Relaxed surfaces of Ta4GeTe4 (Pbam)

Miller indices refer to the conventional cell with roughly a = 10.6 Å, b = 18.3 Å, c = 4.9 Å. A slab's termination, or an adsorbate's site, needn't be the most stable one. Unless it was free, the lattice is the bulk crystal's, which may come from another functional.

A (100) slab (8 Ge, 32 Ta and 32 Te atoms), relaxed in r2SCAN+rVV10:
72
Lattice="4.8321 0 0 0 18.5007 0 0 0 38.536" pbc="T T F"
Te 0 1.095 7.41
Te 2.416 16.573 7.734
Ta 2.416 0.637 8.977
Ta 0 17.357 9.173
Te 2.416 3.467 9.322
Ta 0 2.031 10.096
Te 0 14.661 10.121
Ta 2.416 16.246 10.56
Ge 1.208 18.487 11.226
Ge 3.624 18.487 11.226
Ta 2.416 2.23 11.884
Te 0 3.796 12.331
Ta 0 16.435 12.341
Te 0 8.192 12.787
Te 2.416 11.23 13.144
Te 2.416 15.03 13.128
Ta 0 1.114 13.28
Ta 2.416 17.846 13.476
Ta 2.416 8.648 14.364
Ta 0 10.423 14.58
Te 2.416 1.905 14.731
Te 2.416 5.825 14.685
Te 0 17.356 15.035
Ta 0 7.236 15.467
Te 0 13.101 15.573
Ta 2.416 11.511 15.981
Ge 1.208 9.264 16.62
Ge 3.624 9.264 16.62
Ta 2.416 7.018 17.259
Te 0 5.434 17.663
Ta 0 11.293 17.765
Te 0 1.094 18.09
Te 2.416 16.551 18.427
Te 2.416 12.694 18.56
Ta 0 8.107 18.661
Ta 2.416 9.874 18.881
Ta 2.416 0.624 19.655
Ta 0 17.357 19.875
Te 2.416 3.444 19.976
Te 2.416 7.3 20.109
Te 0 10.344 20.446
Ta 0 2.043 20.771
Te 0 14.684 20.873
Ta 2.416 16.268 21.277
Ge 1.208 0.014 21.916
Ge 3.624 0.014 21.916
Ta 2.416 2.261 22.555
Te 0 3.851 22.963
Ta 0 16.487 23.069
Te 0 8.105 23.501
Te 2.416 11.155 23.805
Te 2.416 15.075 23.851
Ta 0 1.173 23.956
Ta 2.416 17.898 24.172
Ta 2.416 8.595 25.06
Ta 0 10.365 25.256
Te 2.416 1.979 25.392
Te 2.416 5.78 25.408
Te 0 17.443 25.749
Ta 0 7.185 26.195
Te 0 13.046 26.205
Ta 2.416 11.48 26.652
Ge 1.208 9.237 27.31
Ge 3.624 9.237 27.31
Ta 2.416 6.996 27.976
Te 0 5.41 28.415
Ta 0 11.281 28.44
Te 2.416 12.718 29.214
Ta 0 8.107 29.363
Ta 2.416 9.887 29.559
Te 2.416 7.323 30.802
Te 0 10.345 31.126

A (120) slab (8 Ge, 32 Ta and 32 Te atoms), relaxed in r2SCAN+rVV10 with the first 48 atoms held:
72
Lattice="4.8321 0 0 0 28.2586 0 0 0 32.9809" pbc="T T F"
Ta 0 26.511 11.801
Te 2.416 28.125 12.167
Ta 2.416 22.245 12.546
Ta 0 13.304 12.6
Ta 2.416 15.078 12.664
Te 0 10.499 13.169
Ta 2.416 25.493 13.266
Te 2.416 17.816 13.405
Te 0 20.882 13.455
Ta 0 23.72 13.577
Ta 2.416 12 13.817
Ta 0 16.309 13.977
Te 2.416 4.885 14.442
Te 0 26.348 14.658
Ge 1.208 14.127 14.797
Ge 3.624 14.127 14.797
Te 0 1.905 14.935
Te 2.416 23.369 15.151
Ta 0 11.945 15.616
Ta 2.416 16.254 15.776
Ta 0 4.534 16.016
Te 0 7.372 16.139
Te 2.416 10.437 16.188
Ta 2.416 2.761 16.327
Te 0 17.754 16.424
Ta 2.416 13.176 16.929
Ta 2.416 6.009 17.047
Ta 0 14.95 16.993
Te 2.416 0.128 17.426
Ta 0 1.743 17.792
Te 2.416 20.785 18.047
Te 0 23.856 18.178
Ge 1.208 4.034 18.293
Ge 3.624 4.034 18.293
Te 0 12.471 18.407
Te 2.416 15.542 18.539
Ta 0 6.326 18.794
Te 2.416 7.94 19.159
Ta 2.416 2.059 19.538
Ta 0 21.377 19.592
Ta 2.416 23.151 19.656
Te 0 18.572 20.161
Ta 2.416 5.307 20.258
Te 0 0.696 20.447
Te 2.416 25.889 20.397
Ta 0 3.534 20.569
Ta 2.416 20.073 20.809
Ta 0 24.382 20.969
Te 2.416 25.078 7.43
Te 0 22.084 7.956
Ta 0 24.728 9.017
Te 0 27.573 9.162
Ta 2.416 22.959 9.332
Ta 2.416 26.201 10.047
Te 2.416 20.325 10.443
Ta 0 21.931 10.802
Te 2.416 12.723 11.062
Te 0 15.781 11.181
Ge 1.208 24.224 11.298
Ge 3.624 24.224 11.298
Te 0 6.175 21.639
Ge 1.208 22.195 21.79
Ge 3.624 22.195 21.79
Te 2.416 3.18 22.156
Ta 0 20.011 22.613
Ta 2.416 24.322 22.762
Te 2.416 18.483 23.174
Te 0 25.826 23.42
Ta 2.416 21.233 23.921
Ta 0 23.023 23.979
Te 0 20.555 25.405
Te 2.416 23.595 25.514

A (010) slab (4 Ge, 16 Ta and 16 Te atoms), relaxed in r2SCAN+rVV10:
36
Lattice="4.8321 0 0 0 10.6803 0 0 0 31.7771" pbc="T T F"
Te 0 4.147 7.47
Te 2.416 7.182 7.744
Ta 2.416 4.632 9.025
Ta 0 6.421 9.184
Te 2.416 1.8 9.423
Te 0 9.13 10.074
Ta 0 3.261 10.178
Ta 2.416 7.578 10.565
Ge 1.208 5.34 11.253
Ge 3.624 5.34 11.253
Ta 2.416 3.103 11.95
Ta 0 7.415 12.349
Te 0 1.548 12.465
Te 2.416 8.882 13.104
Ta 0 4.26 13.323
Ta 2.416 6.05 13.479
Te 2.416 3.52 14.761
Te 0 6.513 15.053
Te 0 1.173 16.725
Te 2.416 8.86 17.016
Ta 2.416 0.709 18.298
Ta 0 9.6 18.454
Te 2.416 3.542 18.674
Te 0 6.888 19.312
Ta 0 2.075 19.428
Ta 2.416 8.443 19.827
Ge 1.208 0 20.524
Ge 3.624 0 20.524
Ta 2.416 2.238 21.212
Ta 0 8.601 21.6
Te 0 3.79 21.703
Te 2.416 7.14 22.354
Ta 0 1.081 22.593
Ta 2.416 9.973 22.752
Te 2.416 1.841 24.033
Te 0 9.487 24.308

A (021) slab (12 Ge, 48 Ta and 48 Te atoms), relaxed in r2SCAN+rVV10:
108
Lattice="10.6803 0 0 0 20.8728 0 0 0 30.9597" pbc="T T F"
Te 9.032 12.505 7.212
Te 3.435 14.038 8.039
Ta 0.813 13.186 8.264
Ta 8.337 14.497 8.987
Te 4.117 0.529 9.477
Te 1.327 10.798 9.496
Te 7.183 16.918 9.631
Ge 10.66 15.038 9.692
Ta 2.309 15.911 9.72
Ge 5.345 4.429 10.076
Ta 9.678 12.401 10.243
Ta 6.355 1.994 10.331
Ta 9.808 17.243 10.447
Te 1.595 18.483 10.414
Te 9.051 2.69 10.65
Te 6.839 12.984 10.697
Ta 2.062 13.33 10.749
Ta 3.325 2.858 10.82
Te 8.942 9.922 11.647
Te 7.116 20.429 11.62
Ta 8.6 15.08 11.709
Ta 7.378 4.647 11.785
Te 1.638 4.873 11.838
Te 3.822 15.348 11.926
Ge 10.678 13.688 12.196
Ta 0.989 16.027 12.174
Ta 4.606 0.701 12.291
Ge 5.35 3.2 12.339
Ta 4.328 5.534 12.261
Ta 0.764 11.132 12.3
Te 1.797 1.111 12.482
Te 3.593 11.521 12.52
Ta 7.57 1.988 12.997
Te 6.565 7.042 13.007
Ta 8.477 12.396 12.996
Te 9.371 17.52 13.125
Ta 3.128 3.297 13.706
Te 1.3 8.616 13.663
Ta 2.211 13.725 13.697
Te 4.075 19.047 13.695
Te 8.914 4.207 14.15
Te 7.087 14.597 14.195
Ge 5.35 2.053 14.442
Ta 6.107 4.585 14.407
Ge 0.008 12.508 14.38
Ta 9.911 14.994 14.392
Ta 9.658 10.069 14.476
Ta 6.385 20.517 14.484
Te 9.115 0.344 14.888
Te 6.924 10.787 14.857
Ta 3.243 0.582 14.986
Te 3.61 5.761 15.007
Ta 2.117 11.007 14.984
Te 1.718 16.199 15.01
Te 7.058 18.084 15.949
Ta 7.458 2.404 15.976
Te 8.95 7.65 15.953
Ta 8.583 12.829 15.973
Te 1.584 2.624 16.103
Te 3.775 13.067 16.072
Ta 4.318 3.342 16.483
Ge 0.01 11.358 16.518
Ta 1.045 13.767 16.476
Ge 5.348 0.902 16.579
Ta 0.767 8.826 16.553
Ta 4.571 19.29 16.568
Te 3.574 9.204 16.809
Te 1.747 19.687 16.764
Te 6.64 4.794 17.296
Ta 8.468 10.114 17.254
Te 9.415 15.237 17.264
Ta 7.551 20.558 17.263
Te 4.031 16.764 17.834
Ta 3.136 1.015 17.963
Te 1.225 6.369 17.953
Ta 2.23 11.423 17.962
Te 8.933 1.89 18.44
Te 7.137 12.3 18.477
Ge 0.009 10.211 18.621
Ta 6.104 2.279 18.66
Ta 9.668 7.877 18.699
Ta 9.946 12.71 18.668
Ta 6.329 18.256 18.785
Ge 5.338 20.595 18.764
Te 9.163 18.935 19.034
Te 6.978 8.538 19.122
Ta 2.038 8.764 19.174
Te 3.602 3.488 19.312
Te 1.776 13.854 19.339
Ta 3.26 19.203 19.251
Ta 8.665 10.552 20.139
Ta 7.402 0.081 20.21
Te 1.499 0.427 20.263
Te 3.711 10.72 20.309
Te 6.935 15.801 20.546
Ta 4.468 17.04 20.512
Ta 1.014 11.416 20.629
Ta 4.338 1.01 20.717
Ge 0.005 8.982 20.883
Ta 7.649 18.373 21.24
Te 1.843 17.366 21.329
Ge 5.32 19.245 21.268
Te 6.667 2.613 21.464
Te 9.457 12.882 21.483
Ta 2.997 19.787 21.973
Ta 6.154 0.225 22.695
Te 8.775 20.245 22.92
Te 3.692 0.906 23.748

A (101) slab (12 Ge, 48 Ta and 48 Te atoms), relaxed in r2SCAN+rVV10:
108
Lattice="11.7225 0 0 0 18.5007 0 0 0 29.0454" pbc="T T F"
Te 1.009 7.576 7.33
Te 6.384 17.284 7.483
Ge 10.337 18.466 7.822
Te 2.534 12.658 8.084
Ta 7.927 1.011 8.242
Ta 1.714 10.035 8.358
Te 8.712 3.692 8.517
Ta 8.804 16.475 8.647
Ta 3.125 6.981 8.991
Ta 10.693 1.974 9.509
Te 5.625 5.928 9.485
Te 10.834 14.746 9.533
Te 5.579 1.791 9.682
Ge 3.675 9.297 9.691
Te 11.118 10.539 9.721
Ta 4.527 11.627 9.695
Ta 11.569 17.42 9.941
Ge 9.255 18.474 10.163
Ta 5.946 8.525 10.342
Te 7.158 11 10.298
Ta 6.74 17.769 10.277
Ta 1.066 8.234 10.386
Te 7.137 14.969 10.41
Te 1.423 1.161 10.59
Te 1.76 5.422 10.776
Ta 1.975 11.31 10.827
Ta 8.116 2.198 10.887
Ta 9.411 16.252 11.514
Ta 3.86 7.236 11.674
Te 4.307 17.252 11.838
Te 10.408 3.481 11.918
Te 10.369 7.444 11.921
Te 3.971 13.117 11.908
Ta 10.794 0.688 12.147
Ta 4.768 10.311 12.143
Ge 2.447 9.265 12.258
Ge 8.247 18.485 12.336
Ta 5.854 1.063 12.523
Ta 11.6 9.964 12.51
Te 0.257 12.774 12.709
Te 0.258 16.661 12.656
Te 6.65 3.785 12.879
Te 6.354 7.989 12.983
Ta 6.778 16.41 12.969
Ta 1.225 7.05 13.114
Ta 8.717 2.078 13.844
Ta 2.546 11.46 13.771
Te 8.829 14.705 13.95
Te 9.166 10.476 14.036
Te 3.5 1.819 14.08
Te 3.505 5.732 14.158
Ta 9.641 17.42 14.296
Ta 3.902 8.544 14.379
Ge 1.394 9.247 14.507
Ge 7.227 18.497 14.539
Ta 10.702 8.17 14.75
Ta 4.719 17.795 14.666
Te 5.116 14.982 14.887
Te 11.177 1.226 15.009
Te 5.12 11.069 14.965
Te 11.514 5.455 15.096
Ta 11.626 11.328 15.202
Ta 6.075 2.209 15.275
Ta 7.396 16.3 15.931
Ta 1.843 7.159 16.076
Te 2.266 17.24 16.063
Te 1.971 13.036 16.166
Te 8.363 3.523 16.337
Te 8.363 7.411 16.389
Ta 8.743 0.714 16.536
Ta 2.766 10.313 16.522
Ge 0.374 9.235 16.71
Ge 6.174 0.014 16.787
Ta 3.853 1.061 16.902
Ta 9.549 9.938 16.898
Te 4.649 3.867 17.138
Te 9.935 12.731 17.128
Te 9.974 16.694 17.124
Te 4.313 8.001 17.208
Ta 4.761 16.486 17.372
Ta 10.932 7.002 17.531
Ta 6.645 2.059 18.219
Ta 0.505 11.448 18.159
Te 6.861 14.673 18.27
Te 7.197 10.412 18.455
Te 1.484 5.718 18.635
Te 1.462 1.75 18.748
Ta 7.555 17.484 18.66
Ta 2.675 17.775 18.704
Ta 1.88 8.519 18.769
Ge 11.088 9.224 18.883
Ta 8.774 8.17 19.105
Te 9.225 1.288 19.325
Ge 4.945 0.047 19.354
Ta 4.093 2.376 19.351
Te 3.042 11.041 19.363
Te 9.51 5.495 19.512
Ta 9.65 11.224 19.536
Te 2.996 15.179 19.56
Ta 5.495 16.232 20.054
Ta 11.539 7.225 20.398
Te 11.631 12.942 20.529
Ta 6.906 0.784 20.687
Ta 0.694 10.261 20.803
Te 6.086 3.407 20.962
Ge 10.006 9.216 21.224
Te 2.237 8.034 21.563
Te 7.612 16.826 21.716

A (011) slab (12 Ge, 48 Ta and 48 Te atoms), relaxed in r2SCAN+rVV10:
108
Lattice="10.6803 0 0 0 19.1213 0 0 0 28.9261" pbc="T T F"
Ge 10.621 18.311 7.343
Te 7.057 5.206 7.471
Te 1.178 14.377 7.647
Te 1.952 6.841 7.913
Ta 9.623 16 8.157
Ta 4.586 6.095 8.325
Te 6.928 16.754 8.331
Ta 1.972 16.957 8.414
Ta 7.727 7.549 8.759
Te 8.866 10.058 8.838
Te 3.66 0.03 8.932
Ta 8.603 18.921 8.977
Ta 3.059 9.065 9.118
Ta 0.97 0.767 9.205
Te 3.76 11.734 9.211
Ge 5.395 8.227 9.304
Ta 6.234 10.55 9.546
Te 9.411 2.413 9.6
Ge 10.637 17.633 9.829
Te 8.87 13.927 9.976
Te 4.075 4.041 10.054
Ta 0.706 15.191 10.348
Ta 6.382 5.785 10.448
Te 3.515 15.633 10.417
Ta 3.31 6.786 10.704
Te 9.211 6.456 10.771
Ta 8.424 16.608 10.766
Ta 2.189 18.04 11.121
Ta 7.438 8.731 11.274
Te 1.533 9.015 11.385
Te 7.089 19.037 11.392
Ta 9.896 0.337 11.527
Ta 4.363 9.744 11.487
Te 1.709 1.621 11.824
Ge 5.361 7.476 12.048
Te 6.649 11.426 12.095
Ge 10.656 16.998 12.139
Te 1.248 13.047 12.285
Te 7.094 3.708 12.399
Ta 4.592 5.014 12.73
Ta 9.625 14.665 12.737
Te 1.76 5.423 12.828
Te 6.897 15.447 12.991
Ta 2.089 15.685 12.988
Ta 7.56 6.415 13.139
Ta 3.138 7.846 13.485
Ta 8.566 17.697 13.573
Te 3.761 17.927 13.601
Te 8.938 8.833 13.814
Ta 1.031 18.713 13.822
Ta 6.109 9.25 13.897
Te 3.615 10.556 14.206
Te 9.416 1.202 14.295
Ge 5.338 6.825 14.444
Ge 10.678 16.362 14.482
Te 4.076 2.863 14.631
Te 8.955 12.631 14.72
Ta 0.769 13.937 15.029
Ta 6.371 4.474 15.105
Te 3.598 14.354 15.112
Te 9.102 5.26 15.325
Ta 3.226 5.49 15.353
Ta 8.478 15.341 15.441
Ta 2.22 16.772 15.787
Ta 7.429 7.502 15.938
Te 1.557 7.74 15.935
Te 7.1 17.764 16.098
Ta 4.285 8.522 16.189
Ta 9.932 18.173 16.196
Te 1.753 0.357 16.527
Te 6.588 10.14 16.641
Ge 5.316 6.189 16.787
Te 1.309 11.761 16.831
Ge 0.021 15.711 16.878
Te 7.049 2.445 17.102
Ta 4.556 3.729 17.399
Ta 9.703 13.443 17.439
Te 1.749 4.15 17.534
Te 6.873 14.172 17.541
Ta 2.098 14.456 17.653
Ta 7.529 5.147 17.805
Ta 3.084 6.579 18.16
Ta 8.65 16.401 18.222
Te 3.871 16.731 18.155
Te 8.856 7.554 18.509
Ta 1.041 17.402 18.478
Ta 6.046 7.996 18.578
Te 9.416 0.024 18.872
Te 3.53 9.26 18.95
Ge 5.297 5.554 19.097
Te 4.071 1.652 19.326
Ta 0.894 12.637 19.38
Ge 0.055 14.96 19.622
Ta 6.31 3.299 19.721
Te 9.1 11.453 19.715
Ta 8.399 14.122 19.808
Ta 3.263 4.266 19.949
Te 9 4.036 19.994
Te 3.526 13.129 20.089
Ta 2.387 15.638 20.167
Ta 7.312 6.23 20.512
Te 1.588 6.433 20.595
Ta 9.926 17.092 20.601
Ta 4.283 7.187 20.769
Te 7.292 16.346 21.013
Te 6.518 8.81 21.279
Te 1.717 17.981 21.455
Ge 5.281 4.876 21.583

A (111) slab (12 Ge, 48 Ta and 48 Te atoms), relaxed in r2SCAN+rVV10 with the first 49 atoms held:
108
Lattice="11.7225 0 0 1.9918 19.0173 0 0 0 29.2509" pbc="T T F"
Ta 3.927 6.112 12.134
Te 11.591 2.848 12.196
Ta 2.495 9.07 12.172
Te 9.135 7.928 12.263
Ta 10.727 5.557 12.439
Te 11.942 14.283 12.354
Ta 10.784 16.889 12.436
Ge 1.38 6.706 12.454
Ge 8.237 16.215 12.454
Ta 6.725 14.073 12.604
Te 8.454 0.646 12.939
Ta 5.862 17.247 12.958
Te 8.753 12.144 13.088
Te 5.084 8.475 13.235
Ta 1.895 4.352 13.497
Ta 11.59 8.55 13.553
Te 8.402 4.427 13.815
Te 4.733 0.758 13.961
Te 5.032 12.256 14.11
Ta 9.616 14.672 14.091
Ta 8.753 17.846 14.445
Ge 12.106 6.196 14.596
Ta 2.759 7.346 14.611
Ta 4.694 15.031 14.613
Ge 7.241 15.705 14.596
Te 3.536 17.636 14.695
Te 4.351 4.974 14.787
Ta 10.991 3.833 14.877
Ta 9.559 6.79 14.915
Te 1.895 10.055 14.854
Te 11.208 16.71 15.317
Ta 7.36 13.212 15.421
Te 1.597 2.389 15.617
Te 9.897 9.494 15.716
Ta 6.126 17.688 15.912
Te 2.278 14.191 16.016
Ta 1.935 5.093 16.417
Te 9.599 1.828 16.479
Te 7.143 6.909 16.546
Ta 12.225 8.051 16.455
Te 9.95 13.264 16.637
Ta 8.735 4.538 16.722
Ge 11.11 5.687 16.737
Ge 6.245 15.195 16.737
Ta 8.792 15.87 16.719
Ta 4.733 13.054 16.887
Ta 3.87 16.228 17.241
Te 8.454 18.644 17.222
Te 6.761 11.125 17.371
Te 6.342 16.274 7.493
Te 1.849 3.912 7.945
Te 11.171 8.899 8.009
Ge 3.436 7.754 8.074
Ge 10.317 17.279 8.084
Ta 1.042 6.592 8.256
Ta 8.752 15.164 8.403
Te 10.766 13.244 8.827
Ta 7.914 18.226 8.767
Ta 3.814 5.415 9.265
Ta 1.854 9.481 9.319
Te 10.438 5.462 9.505
Te 6.754 1.733 9.695
Te 7.071 13.295 9.764
Ta 11.537 15.723 9.883
Ta 10.701 18.806 10.216
Ge 2.371 7.212 10.344
Ta 6.708 16.048 10.316
Ge 9.235 16.726 10.347
Ta 4.663 8.324 10.384
Te 5.585 18.656 10.374
Te 6.267 6.02 10.499
Ta 1.272 4.855 10.579
Ta 11.563 7.813 10.62
Te 3.859 11.006 10.572
Ta 9.369 14.237 11.121
Te 13.143 17.718 11.056
Te 3.608 3.431 11.299
Te 11.915 10.511 11.392
Ta 8.136 18.717 11.622
Te 4.269 15.205 11.741
Te 3.107 7.468 17.515
Ta 11.62 3.402 17.798
Ta 9.639 7.485 17.839
Te 4.728 18.877 18.136
Ta 7.577 13.723 18.363
Te 6.436 3.418 18.532
Ta 2.74 14.074 18.654
Ta 6.72 16.8 18.684
Ta 0.729 6.322 18.843
Te 2.997 11.343 18.838
Ta 9.099 2.81 18.933
Te 2.483 3.966 19.015
Ta 7.626 5.856 18.968
Te 11.679 9.144 19.072
Ge 9.961 5.102 19.264
Ge 5.064 14.647 19.252
Te 13.279 16.473 19.285
Ta 5.515 12.225 19.5
Te 9.322 15.744 19.548
Ta 4.215 16.888 19.93
Te 11.144 1.508 20.254
Te 7.84 8.228 20.339
Ta 11.905 4.145 20.481
Ta 10.394 7.208 20.51
Ta 6.995 14.996 20.782
Te 7.647 12.362 21.223
Te 6.237 17.477 21.707
Te 0.821 6.346 21.997

A (001) slab (12 Ge, 48 Ta and 48 Te atoms), relaxed in r2SCAN+rVV10:
108
Lattice="10.6803 0 0 0 18.5007 0 0 0 29.3963" pbc="T T F"
Te 7.039 5.878 7.117
Te 3.642 12.623 7.117
Te 1.911 7.535 7.163
Te 8.77 10.966 7.163
Ta 4.557 6.931 7.721
Ta 7.681 8.491 7.731
Ta 3 10.01 7.731
Ta 6.124 11.57 7.721
Ge 5.34 9.25 8.093
Ge 0 0 8.573
Ta 6.369 7.211 9.833
Ta 3.288 8.217 9.847
Ta 7.393 10.284 9.847
Ta 4.312 11.29 9.833
Te 3.709 1.212 9.904
Te 9.48 3.724 9.894
Te 4.079 5.404 9.933
Te 9.188 7.97 9.947
Te 1.492 10.531 9.947
Te 6.601 13.097 9.933
Te 1.2 14.776 9.894
Te 6.971 17.289 9.904
Ta 8.66 1.041 9.974
Ta 1.024 2.013 9.961
Ta 9.656 16.487 9.961
Ta 2.021 17.459 9.974
Ge 5.34 9.25 10.944
Ge 0 0 11.144
Ta 2.228 0.721 12.302
Te 7.132 1.795 12.26
Ta 9.943 2.215 12.297
Te 1.766 3.514 12.273
Te 7.116 5.722 12.253
Ta 4.599 7.046 12.255
Te 1.765 7.444 12.264
Ta 7.56 8.533 12.257
Ta 3.121 9.967 12.257
Te 8.915 11.057 12.264
Ta 6.081 11.454 12.255
Te 3.564 12.779 12.253
Te 8.915 14.987 12.273
Ta 0.737 16.285 12.297
Te 3.549 16.706 12.26
Ta 8.452 17.78 12.302
Ge 5.34 9.25 13.426
Ge 0 0 13.542
Ta 8.586 1.064 14.724
Te 3.781 1.249 14.737
Ta 1.058 2.087 14.725
Te 9.457 3.784 14.739
Te 4.117 5.467 14.658
Ta 6.398 7.163 14.672
Te 9.121 8.001 14.659
Ta 3.246 8.187 14.673
Ta 7.435 10.314 14.673
Te 1.559 10.499 14.659
Ta 4.282 11.338 14.672
Te 6.563 13.034 14.658
Te 1.223 14.717 14.739
Ta 9.622 16.413 14.725
Te 6.9 17.252 14.737
Ta 2.094 17.437 14.724
Ge 5.34 9.25 15.855
Ge 0 0 15.97
Ta 2.219 0.717 17.139
Te 7.105 1.807 17.132
Ta 9.939 2.204 17.141
Te 1.776 3.528 17.144
Te 7.106 5.737 17.123
Ta 4.603 7.035 17.1
Te 1.791 7.456 17.136
Ta 7.568 8.53 17.094
Ta 3.112 9.971 17.094
Te 8.889 11.045 17.136
Ta 6.077 11.466 17.1
Te 3.574 12.764 17.123
Te 8.905 14.972 17.144
Ta 0.741 16.297 17.141
Te 3.575 16.694 17.132
Ta 8.461 17.784 17.139
Ge 5.34 9.25 18.252
Ge 0 0 18.452
Te 3.848 1.281 19.45
Ta 6.364 7.237 19.435
Ta 3.319 8.209 19.422
Ta 7.361 10.292 19.422
Ta 4.316 11.264 19.435
Te 6.832 17.22 19.45
Ta 8.628 1.033 19.549
Te 9.419 3.846 19.464
Te 4.14 5.526 19.502
Te 9.05 8.038 19.492
Te 1.631 10.462 19.492
Te 6.54 12.975 19.502
Te 1.261 14.654 19.464
Ta 2.053 17.467 19.549
Ta 1.029 2.04 19.564
Ta 9.652 16.461 19.564
Ge 5.34 9.25 20.823
Ge 0 0 21.303
Ta 2.341 0.76 21.665
Ta 9.897 2.32 21.675
Ta 0.783 16.181 21.675
Ta 8.34 17.741 21.665
Te 7.251 1.716 22.233
Te 3.43 16.785 22.233
Te 1.699 3.372 22.279
Te 8.982 15.128 22.279

A (011) slab (12 Ge, 48 Ta and 48 Te atoms), relaxed in r2SCAN+rVV10 with the first 40 atoms held:
108
Lattice="10.6803 0 0 0 19.1213 0 0 0 28.7208" pbc="T T F"
Te 1.878 1.523 11.833
Te 6.453 11.419 11.92
Ge 5.34 7.424 12.126
Ge 0 16.984 12.125
Te 1.113 12.989 12.331
Te 7.218 3.764 12.418
Ta 4.663 4.957 12.73
Te 1.82 5.278 12.814
Ta 9.568 14.697 12.777
Ta 2.06 15.594 13.011
Te 6.872 15.572 13.005
Ta 7.589 6.488 13.129
Ta 3.091 7.749 13.459
Te 3.808 17.786 13.583
Ta 8.62 17.764 13.578
Te 8.86 8.959 13.775
Ta 1.113 18.661 13.812
Ta 6.017 9.28 13.859
Te 3.462 10.473 14.17
Te 9.568 1.247 14.258
Ge 5.34 6.813 14.463
Ge 0 16.374 14.463
Te 4.228 2.818 14.668
Te 8.802 12.714 14.756
Ta 6.453 4.526 15.114
Ta 0.677 13.907 15.067
Te 3.52 14.228 15.151
Ta 3.28 5.423 15.348
Te 9.148 5.401 15.343
Ta 8.431 15.438 15.467
Ta 2.249 16.699 15.797
Te 1.532 7.615 15.921
Ta 7.4 7.593 15.915
Ta 4.227 8.49 16.149
Te 7.161 17.909 16.112
Ta 10.003 18.23 16.196
Te 1.878 0.302 16.508
Te 6.453 10.197 16.596
Ge 5.34 6.203 16.801
Ge 0 15.763 16.801
Ge 5.355 8.696 7.339
Ge 0.024 18.273 7.34
Te 7.181 5.031 7.749
Te 1.129 14.296 7.673
Ta 4.68 6.25 8.129
Te 1.878 6.54 8.167
Ta 9.629 15.992 8.171
Te 6.966 16.843 8.331
Ta 2.009 16.854 8.424
Ta 7.521 7.7 8.531
Ta 3.171 8.941 8.847
Te 3.756 19.006 8.937
Ta 8.706 18.964 8.969
Te 8.827 10.126 9.125
Ta 1.093 0.707 9.203
Ta 6.031 10.423 9.246
Te 3.525 11.649 9.484
Te 9.606 2.429 9.605
Ge 5.346 8.036 9.819
Ge 0.01 17.605 9.82
Te 4.206 4.079 9.931
Te 8.803 13.97 10.008
Ta 6.446 5.746 10.418
Ta 0.677 15.14 10.369
Te 3.501 15.486 10.438
Te 9.128 6.63 10.627
Ta 3.282 6.663 10.658
Ta 8.439 16.667 10.773
Ta 2.252 17.937 11.119
Ta 7.403 8.815 11.229
Te 1.554 8.862 11.197
Te 7.188 0.018 11.382
Ta 10.014 0.34 11.513
Ta 4.236 9.726 11.465
Te 7.241 2.496 16.946
Te 1.135 11.732 16.874
Ta 4.672 3.788 17.396
Te 1.747 4.052 17.384
Ta 9.604 13.522 17.456
Te 6.801 14.326 17.571
Ta 2.017 14.421 17.672
Ta 7.529 5.27 17.783
Ta 3.152 6.517 18.117
Ta 8.665 16.508 18.22
Te 3.876 16.643 18.171
Te 8.925 7.78 18.361
Ta 6.002 8.002 18.507
Ta 1.067 17.399 18.465
Te 3.413 9.338 18.787
Te 9.507 0.117 18.867
Ta 6.497 3.258 19.449
Ta 0.749 12.659 19.413
Te 4.242 1.677 19.637
Ge 5.345 5.451 19.564
Ge 0.003 15.025 19.57
Ta 3.177 4.229 19.707
Te 8.921 11.559 19.784
Ta 8.332 14.252 19.829
Te 3.394 13.074 20.128
Ta 2.342 15.617 20.179
Te 8.964 4.125 20.319
Ta 7.502 6.467 20.292
Ta 4.2 7.413 20.556
Ta 9.953 17.165 20.598
Te 1.727 6.255 20.896
Te 7.299 16.511 21.024
Te 6.439 8.684 21.533
Te 1.758 17.969 21.479
